Relaxed structures: P4132 Mo3Al2C(110) on I4/mmm TiAl3(001)

2 cells of Mo3Al2C(110) on 9 of TiAl3(001), with [1-1-1] along [100]; the film is strained by +2.4% and −3.5% in the plane and +0.5% along its normal. The learned potential PET-MAD placed the film on the substrate, for up to three pairs of terminations. DFT then relaxed up to 6 Å on each side of the interface, with the rest of the substrate held and the rest of the film rigid, and the same atoms of each slab alone.

The interface (129 Al, 24 C, 72 Mo and 27 Ti atoms), relaxed in r2SCAN+rVV10:
252
Lattice="-11.4469 0 0 -3.8156 -11.4469 0 0 0 40.32" pbc="T T F"
Al -13.357 -11.445 7.232
Al -9.541 -11.445 7.232
Al -5.726 -11.445 7.232
Al -11.447 -9.539 7.232
Al -7.631 -9.539 7.232
Al -3.816 -9.539 7.232
Al -13.357 -7.629 7.232
Al -9.541 -7.629 7.232
Al -5.726 -7.629 7.232
Al -11.447 -5.723 7.232
Al -7.631 -5.723 7.232
Al -3.816 -5.723 7.232
Al -9.541 -3.814 7.232
Al -5.726 -3.814 7.232
Al -1.91 -3.814 7.232
Al -11.447 -1.907 7.232
Al -7.631 -1.907 7.232
Al -3.816 -1.907 7.232
Al -13.355 -9.539 9.33
Al -9.54 -9.539 9.33
Al -5.724 -9.539 9.33
Ti -11.446 -7.633 9.271
Ti -7.63 -7.633 9.271
Ti -3.815 -7.633 9.271
Al -9.54 -5.724 9.33
Al -5.724 -5.724 9.33
Al -1.908 -5.724 9.33
Ti -11.446 -3.817 9.271
Ti -7.63 -3.817 9.271
Ti -3.815 -3.817 9.271
Al -9.54 -1.908 9.33
Al -5.724 -1.908 9.33
Al -1.908 -1.908 9.33
Ti -11.446 -0.001 9.271
Ti -7.63 -0.001 9.271
Ti -3.815 -0.001 9.271
Al -11.447 -9.54 11.417
Al -7.631 -9.54 11.417
Al -3.816 -9.54 11.417
Al -13.355 -7.631 11.417
Al -9.54 -7.631 11.417
Al -5.724 -7.631 11.417
Al -11.447 -5.724 11.417
Al -7.632 -5.724 11.417
Al -3.816 -5.724 11.417
Al -9.54 -3.815 11.417
Al -5.724 -3.815 11.417
Al -1.908 -3.815 11.417
Al -11.447 -1.909 11.417
Al -7.631 -1.909 11.417
Al -3.816 -1.909 11.417
Al -9.54 0 11.417
Al -5.724 0 11.417
Al -1.908 0 11.417
Ti -13.354 -9.549 13.545
Ti -9.538 -9.528 13.532
Al -11.455 -7.632 13.535
Al -3.81 -7.63 13.539
Ti -1.907 -5.721 13.515
Al -11.448 -3.815 13.543
Al -3.809 -3.813 13.536
Ti -5.729 -1.919 13.534
Ti -1.906 -1.9 13.546
Al -7.642 -0.001 13.517
Al -3.807 0.001 13.517
Ti -5.713 -9.534 13.559
Al -7.621 -7.617 13.557
Ti -9.541 -5.735 13.58
Ti -5.721 -5.714 13.58
Al -7.643 -3.832 13.558
Ti -9.547 -1.91 13.563
Al 0 -0.001 13.577
Al -9.544 -11.44 15.549
Al -7.592 -9.524 15.599
Al -13.357 -7.645 15.609
Al -11.447 -5.763 15.645
Al -3.812 -5.68 15.645
Al -1.899 -3.795 15.612
Al -7.682 -1.918 15.604
Al -3.744 -1.915 15.647
Al -13.356 -11.434 15.72
Al -11.514 -9.531 15.654
Al -3.757 -9.532 15.687
Al -9.527 -7.562 15.667
Al -5.723 -7.568 15.688
Al -9.535 -3.873 15.695
Al -5.737 -3.894 15.667
Al -11.498 -1.909 15.701
Al -1.907 -0.016 15.708
Al -7.633 -5.726 15.777
Al -5.721 -1.927 17.317
Al -9.546 -9.512 17.354
Al -1.918 -5.721 17.519
Al -5.677 -9.478 17.569
Al -9.579 -1.962 17.618
Ti -7.712 -11.382 17.745
Ti -3.771 -7.543 17.656
Ti -11.482 -3.902 17.661
Ti -7.547 -0.06 17.785
Al -13.318 -9.512 18.002
Ti -11.337 -7.625 18.022
Ti -7.66 -7.634 18.042
Ti -7.571 -3.84 18.028
Ti -3.843 -11.437 18.139
Ti -3.95 -3.796 18.063
Al -1.958 -1.953 18.052
Al -5.817 -5.779 18.234
Al -9.417 -5.693 18.242
C -7.589 -5.772 19.621
Mo -13.5 -7.319 19.672
Mo -1.673 -4.242 19.681
Mo -9.309 -10.193 19.771
Mo -5.824 -1.425 19.776
Al -6.884 -9.35 19.903
Al -4.616 -8.287 19.938
Al -10.517 -3.309 19.942
Al -8.273 -2.197 19.918
Al -11.142 -5.914 20.201
Al -4.031 -5.656 20.155
C -11.374 -0.071 20.197
Al -3.42 -0.412 20.311
Al -11.683 -11.197 20.398
Mo -8.879 -7.44 20.573
Mo -6.278 -4.115 20.569
Mo -13.941 -9.915 20.689
Mo -1.166 -1.667 20.712
Mo -11.419 -8.541 21.183
Mo -3.727 -3.022 21.162
Mo -6.435 -6.786 21.375
Mo -8.715 -4.781 21.373
Mo -4.985 -10.511 21.6
Mo -10.148 -1.059 21.62
C -9.535 -9.264 21.663
C -13.352 -8.006 21.693
C -1.795 -3.577 21.697
C -5.602 -2.299 21.677
Mo -13.294 -5.79 22.034
Mo -5.657 -0.057 22.161
Mo -7.615 -9.375 22.443
Mo -7.527 -2.179 22.444
Mo -3.802 -7.932 22.488
Mo -11.337 -3.642 22.496
C -5.725 -8.609 22.576
C -9.415 -2.955 22.588
Al -10.643 -6.345 22.702
Al -4.499 -5.226 22.681
Al -12.13 -10.88 22.848
Al -3.012 -0.676 22.808
Al -8.272 -6.839 23.392
Al -6.864 -4.72 23.392
Al -14.501 -10.439 23.479
Al -0.65 -1.119 23.484
Mo -10.144 -9.265 23.691
Mo -12.626 -8.009 23.683
Mo -2.507 -3.548 23.678
Mo -4.985 -2.298 23.691
Mo -5.616 -10.058 24.331
Mo -5.72 -7.17 24.314
Mo -9.421 -4.399 24.317
Mo -9.527 -1.505 24.337
Al -8.267 -11.095 24.608
Al -3.06 -6.18 24.557
Al -12.085 -5.383 24.564
Al -6.858 -0.472 24.617
C -11.386 -8.65 25.216
Al -7.867 -8.65 25.208
Al -3.46 -8.634 25.212
Al -11.682 -2.927 25.208
Al -7.276 -2.911 25.212
C -3.754 -2.927 25.216
Mo -12.701 -10.303 25.601
Mo -10.076 -6.986 25.596
Mo -5.069 -4.58 25.601
Mo -2.445 -1.263 25.596
Mo -7.571 -5.782 25.936
Mo -11.387 -0.058 25.936
C -5.658 -10.774 26.422
Mo -10.07 -9.797 26.438
Mo -12.694 -7.5 26.447
C -5.663 -6.516 26.419
C -9.473 -5.051 26.422
Mo -2.438 -4.073 26.438
Mo -5.063 -1.776 26.447
C -9.479 -0.793 26.419
Mo -5.66 -8.644 26.905
Mo -9.476 -2.921 26.905
Mo -7.572 -10.704 27.272
Mo -3.751 -6.572 27.278
Mo -11.388 -4.981 27.272
Mo -7.566 -0.848 27.278
Al -14.485 -9.307 27.639
Al -8.289 -7.981 27.638
C -13.289 -5.785 27.646
Al -6.853 -3.584 27.639
Al -12.105 -2.258 27.638
C -5.658 -0.061 27.646
Al -12.1 -9.714 28.27
Al -10.669 -7.571 28.268
Al -4.469 -3.991 28.27
Al -3.038 -1.847 28.268
Mo -5.038 -10.957 28.512
Mo -6.284 -6.335 28.508
Mo -8.854 -5.233 28.512
Mo -10.1 -0.611 28.508
Mo -9.49 -10.053 29.212
Mo -13.287 -7.244 29.212
Mo -1.859 -4.33 29.212
Mo -5.655 -1.521 29.212
Al -6.852 -9.072 29.373
Al -4.47 -8.218 29.373
Al -10.668 -3.349 29.373
Al -8.286 -2.494 29.373
Al -11.024 -5.801 30.106
C -7.57 -5.788 30.102
Al -4.114 -5.764 30.107
C -11.386 -0.064 30.102
Al -3.393 -0.078 30.106
Al -7.93 -0.041 30.107
Mo -13.929 -9.813 30.375
Mo -8.844 -7.487 30.374
Mo -6.298 -4.09 30.375
Mo -1.212 -1.763 30.374
Mo -11.388 -8.638 30.676
Mo -3.757 -2.915 30.676
C -9.512 -9.393 31.227
C -13.269 -7.909 31.227
C -1.88 -3.669 31.227
C -5.638 -2.186 31.227
Mo -5.01 -10.508 31.479
Mo -6.312 -6.797 31.472
Mo -8.826 -4.785 31.479
Mo -10.127 -1.073 31.472
Mo -13.289 -5.79 31.722
Mo -5.657 -0.067 31.722
Mo -7.535 -9.409 31.909
Mo -3.797 -7.89 31.906
Mo -11.35 -3.685 31.909
Mo -7.612 -2.167 31.906
C -5.664 -8.652 32.121
C -9.48 -2.929 32.121
Al -11.938 -10.992 32.727
Al -10.825 -6.319 32.714
Al -4.307 -5.268 32.727
Al -3.193 -0.595 32.714
Mo -10.157 -8.896 33.057
Mo -12.618 -8.417 33.057
Mo -2.526 -3.172 33.057
Mo -4.986 -2.694 33.057
Al -14.423 -10.37 33.171
Al -8.342 -6.935 33.174
Al -6.792 -4.647 33.171
Al -0.71 -1.212 33.174

The strained slab of P4132 Mo3Al2C(110) alone (48 Al, 24 C and 72 Mo atoms), relaxed in r2SCAN+rVV10:
144
Lattice="-11.4469 0 0 -3.8156 -11.4469 0 0 0 26.88" pbc="T T F"
Al -6.945 -9.021 6.655
Al -4.355 -8.267 6.66
Al -10.761 -3.297 6.655
Al -8.172 -2.543 6.66
Mo -9.321 -10.191 6.755
Mo -13.429 -7.086 6.763
Mo -1.69 -4.465 6.755
Mo -5.798 -1.363 6.763
Al -11.792 -11.316 7.045
Al -4.161 -5.592 7.046
Al -10.961 -5.965 7.052
Al -3.329 -0.243 7.052
C -7.561 -5.786 7.716
C -11.376 -0.063 7.716
Mo -13.893 -9.887 8.044
Mo -11.379 -8.641 7.955
Mo -8.859 -7.411 8.042
Mo -6.262 -4.164 8.044
Mo -3.748 -2.916 7.955
Mo -1.228 -1.687 8.043
Mo -5.161 -10.23 8.436
Mo -6.143 -7.064 8.434
Mo -8.977 -4.507 8.436
Mo -9.958 -1.34 8.434
C -9.52 -9.433 8.567
C -13.242 -7.871 8.572
C -1.89 -3.709 8.567
C -5.612 -2.147 8.572
Mo -13.285 -5.791 9.146
Mo -5.653 -0.068 9.146
Mo -7.57 -9.454 9.419
Mo -3.738 -7.843 9.428
Mo -11.387 -3.732 9.418
Mo -7.554 -2.12 9.429
Al -12.085 -10.921 9.701
Al -10.666 -6.371 9.701
Al -4.454 -5.198 9.702
Al -3.035 -0.647 9.702
C -5.656 -8.648 9.822
C -9.473 -2.924 9.822
Al -14.463 -10.459 10.501
Mo -10.098 -9.011 10.544
Al -8.288 -6.832 10.496
Al -6.832 -4.735 10.501
Mo -2.466 -3.288 10.545
Al -0.657 -1.109 10.497
Mo -12.652 -8.278 10.551
Mo -5.02 -2.554 10.552
Mo -5.638 -10.116 11.379
Mo -5.67 -7.177 11.377
Mo -9.454 -4.392 11.378
Mo -9.485 -1.453 11.377
Al -8.267 -11.1 11.587
Al -3.038 -6.193 11.59
Al -12.083 -5.376 11.587
Al -6.853 -0.469 11.59
C -11.376 -8.654 12.228
Al -7.857 -8.654 12.22
Al -3.451 -8.637 12.225
Al -11.673 -2.93 12.22
Al -7.266 -2.914 12.225
C -3.745 -2.93 12.228
Mo -12.691 -10.307 12.614
Mo -10.066 -6.99 12.609
Mo -5.06 -4.583 12.614
Mo -2.435 -1.266 12.609
Mo -7.562 -5.785 12.949
Mo -11.378 -0.061 12.949
C -5.648 -10.778 13.435
C -5.654 -6.52 13.432
C -9.464 -5.054 13.435
C -9.47 -0.796 13.432
Mo -10.06 -9.8 13.451
Mo -12.685 -7.503 13.46
Mo -2.429 -4.077 13.451
Mo -5.054 -1.78 13.46
Mo -5.651 -8.647 13.918
Mo -9.466 -2.924 13.918
Mo -7.563 -10.708 14.285
Mo -3.741 -6.575 14.29
Mo -11.378 -4.984 14.285
Mo -7.557 -0.852 14.29
Al -14.475 -9.311 14.652
Al -8.28 -7.984 14.651
C -13.28 -5.788 14.659
Al -6.844 -3.587 14.652
Al -12.095 -2.261 14.651
C -5.648 -0.065 14.659
Al -12.091 -9.718 15.283
Al -10.66 -7.574 15.281
Al -4.46 -3.994 15.283
Al -3.028 -1.851 15.281
Mo -5.028 -10.96 15.525
Mo -6.275 -6.338 15.521
Mo -8.844 -5.237 15.525
Mo -10.091 -0.615 15.521
Mo -9.481 -10.056 16.225
Mo -13.277 -7.248 16.225
Mo -1.849 -4.333 16.225
Mo -5.646 -1.524 16.225
Al -6.843 -9.076 16.386
Al -4.46 -8.221 16.386
Al -10.659 -3.352 16.386
Al -8.276 -2.498 16.386
Al -11.015 -5.804 17.119
C -7.561 -5.791 17.115
Al -4.105 -5.768 17.12
C -11.377 -0.068 17.115
Al -3.383 -0.081 17.119
Al -7.92 -0.044 17.12
Mo -13.92 -9.817 17.388
Mo -8.834 -7.49 17.387
Mo -6.288 -4.093 17.388
Mo -1.203 -1.766 17.387
Mo -11.379 -8.642 17.689
Mo -3.747 -2.918 17.689
C -9.502 -9.396 18.239
C -13.26 -7.912 18.239
C -1.871 -3.673 18.239
C -5.629 -2.189 18.239
Mo -5.001 -10.512 18.492
Mo -6.302 -6.8 18.485
Mo -8.816 -4.788 18.492
Mo -10.118 -1.077 18.485
Mo -13.279 -5.793 18.735
Mo -5.648 -0.07 18.735
Mo -7.525 -9.412 18.922
Mo -3.787 -7.893 18.919
Mo -11.341 -3.688 18.922
Mo -7.603 -2.17 18.919
C -5.655 -8.656 19.133
C -9.47 -2.932 19.133
Al -11.929 -10.995 19.74
Al -10.815 -6.322 19.727
Al -4.298 -5.272 19.74
Al -3.184 -0.598 19.727
Mo -10.147 -8.899 20.07
Mo -12.608 -8.421 20.07
Mo -2.516 -3.176 20.07
Mo -4.977 -2.697 20.07
Al -14.413 -10.374 20.184
Al -8.332 -6.939 20.187
Al -6.782 -4.65 20.184
Al -0.701 -1.215 20.187
